Relaxed structures: In(101) on KTaO3(110) (cubic perovskite structure)

The metal film is strained to fit the substrate, and the learned potential PET-MAD placed it. DFT then relaxed the substrate's upper half and the film's two nearest planes, with the rest of the film rigid.

The strained film alone (48 In atoms), relaxed in r2SCAN+rVV10:
48
Lattice="-5.6299 -7.9619 0 11.2599 -3.981 0 0 0 30.2403" pbc="T T F"
In 1.094 -9.525 16.348
In -4.543 -8.148 16.349
In 1.19 -6.567 16.316
In 3.749 -1.962 16.338
In 3.806 -5.017 16.407
In 3.922 -10.671 16.524
In -1.795 -6.759 16.542
In 9.709 -5.826 16.451
In 6.844 -4.699 16.495
In 0.971 -3.504 16.517
In 7.896 -8.168 16.606
In 4.948 -7.827 16.578
In 5.029 -9.618 19.239
In -1.513 -8.768 19.204
In 6.788 -6.824 19.245
In 3.552 -6.566 19.184
In 0.278 -6.106 19.225
In 8.761 -4.229 19.228
In 5.5 -3.845 19.235
In -1.163 -3.283 19.207
In 1.728 -9.137 19.281
In -3.081 -5.916 19.289
In 2.334 -3.56 19.255
In 0.808 -0.687 19.299
In 4.752 -11.351 21.888
In 6.629 -8.697 21.888
In 3.344 -8.365 21.888
In 0.06 -8.033 21.888
In -3.224 -7.702 21.888
In 8.505 -6.043 21.888
In 5.221 -5.711 21.888
In 1.937 -5.38 21.888
In -1.347 -5.048 21.888
In 7.098 -3.057 21.888
In 3.814 -2.726 21.888
In 0.53 -2.394 21.888
In 3.34 -10.353 24.587
In 5.217 -7.699 24.587
In 1.933 -7.367 24.587
In -1.352 -7.035 24.587
In -4.636 -6.703 24.587
In 7.093 -5.045 24.587
In 3.809 -4.713 24.587
In 0.525 -4.381 24.587
In -2.759 -4.049 24.587
In 5.686 -2.059 24.587
In 2.402 -1.727 24.587
In -0.882 -1.395 24.587

The substrate's slab alone (15 K, 45 O and 15 Ta atoms), relaxed in r2SCAN+rVV10:
75
Lattice="-5.6299 -7.9619 0 11.2599 -3.981 0 0 0 30.2403" pbc="T T F"
O 3.966 -9.952 5.5
O -1.664 -5.971 5.5
O 3.966 -5.971 5.5
O 9.596 -5.971 5.5
O 3.966 -1.99 5.5
K -0.127 -7.962 6.348
K 5.503 -7.962 6.348
K -0.127 -3.981 6.348
K 5.503 -3.981 6.348
K 11.133 -3.981 6.348
O -3.111 -7.961 6.815
O 2.519 -7.961 6.815
O 8.149 -7.961 6.815
O 2.519 -3.981 6.815
O 8.149 -3.981 6.815
Ta 2.87 -9.953 6.911
Ta -2.76 -5.972 6.911
Ta 2.87 -5.972 6.911
Ta 8.5 -5.972 6.911
Ta 2.87 -1.991 6.911
O 1.146 -9.952 8.116
O 6.776 -9.952 8.116
O 1.146 -5.971 8.116
O 6.776 -5.971 8.116
O 1.146 -1.99 8.116
O 4.059 -9.952 8.311
O -1.571 -5.971 8.311
O 4.058 -5.971 8.311
O 9.688 -5.971 8.311
O 4.059 -1.99 8.311
Ta 5.63 -9.952 9.638
K -2.815 -7.962 9.638
O 0 -7.962 9.638
K 2.815 -7.962 9.638
O 5.63 -7.962 9.638
Ta 0 -5.971 9.638
Ta 5.63 -5.971 9.638
K -2.815 -3.981 9.638
O 0 -3.981 9.638
K 2.815 -3.981 9.638
O 5.63 -3.981 9.638
K 8.445 -3.981 9.638
Ta 0 -1.99 9.638
Ta 5.63 -1.99 9.638
O 0 0 9.638
O 4.056 -9.952 10.961
O -1.574 -5.971 10.961
O 4.056 -5.971 10.961
O 9.685 -5.971 10.961
O 4.056 -1.99 10.961
O 1.141 -9.952 11.164
O 6.771 -9.952 11.164
O 1.141 -5.971 11.164
O 6.771 -5.971 11.164
O 1.141 -1.99 11.164
Ta 2.868 -9.952 12.362
Ta -2.761 -5.971 12.362
Ta 2.868 -5.971 12.362
Ta 8.498 -5.971 12.362
Ta 2.868 -1.99 12.362
O -3.111 -7.962 12.457
O 2.519 -7.962 12.457
O 8.149 -7.962 12.457
O 2.519 -3.981 12.457
O 8.149 -3.981 12.457
K -0.128 -7.961 12.93
K 5.502 -7.961 12.93
K -0.128 -3.98 12.93
K 5.502 -3.98 12.93
K 11.132 -3.98 12.93
O 3.961 -9.952 13.775
O -1.669 -5.971 13.775
O 3.961 -5.971 13.775
O 9.591 -5.971 13.775
O 3.961 -1.99 13.775

The strained film alone (48 In atoms), relaxed in r2SCAN+rVV10:
48
Lattice="-5.6299 -7.9619 0 11.2599 -3.981 0 0 0 30.2403" pbc="T T F"
In 3.588 -10.231 16.127
In 0.304 -9.9 16.127
In 5.464 -7.578 16.127
In 2.18 -7.246 16.127
In -1.104 -6.914 16.127
In -4.388 -6.582 16.127
In 7.341 -4.924 16.127
In 4.057 -4.592 16.127
In 0.773 -4.26 16.127
In -2.511 -3.928 16.127
In 2.649 -1.606 16.127
In -0.635 -1.274 16.127
In 5.443 -9.521 18.818
In 2.159 -9.189 18.818
In -1.126 -8.857 18.818
In 7.319 -6.867 18.818
In 4.035 -6.535 18.818
In 0.751 -6.203 18.818
In -2.533 -5.871 18.818
In 9.196 -4.213 18.818
In 5.912 -3.881 18.818
In 2.628 -3.549 18.818
In -0.656 -3.217 18.818
In 1.22 -0.563 18.818
In 5.328 -11.356 21.416
In 7.205 -8.702 21.416
In 3.92 -8.37 21.416
In 0.636 -8.038 21.416
In -2.648 -7.707 21.416
In 9.081 -6.048 21.416
In 5.797 -5.716 21.416
In 2.513 -5.384 21.416
In -0.771 -5.053 21.416
In 7.674 -3.062 21.416
In 4.39 -2.73 21.416
In 1.105 -2.399 21.416
In 3.916 -10.357 24.115
In 0.632 -10.026 24.115
In 5.793 -7.703 24.115
In 2.508 -7.372 24.115
In -0.776 -7.04 24.115
In -4.06 -6.708 24.115
In 7.669 -5.049 24.115
In 4.385 -4.718 24.115
In 1.101 -4.386 24.115
In -2.183 -4.054 24.115
In 2.978 -1.732 24.115
In -0.307 -1.4 24.115
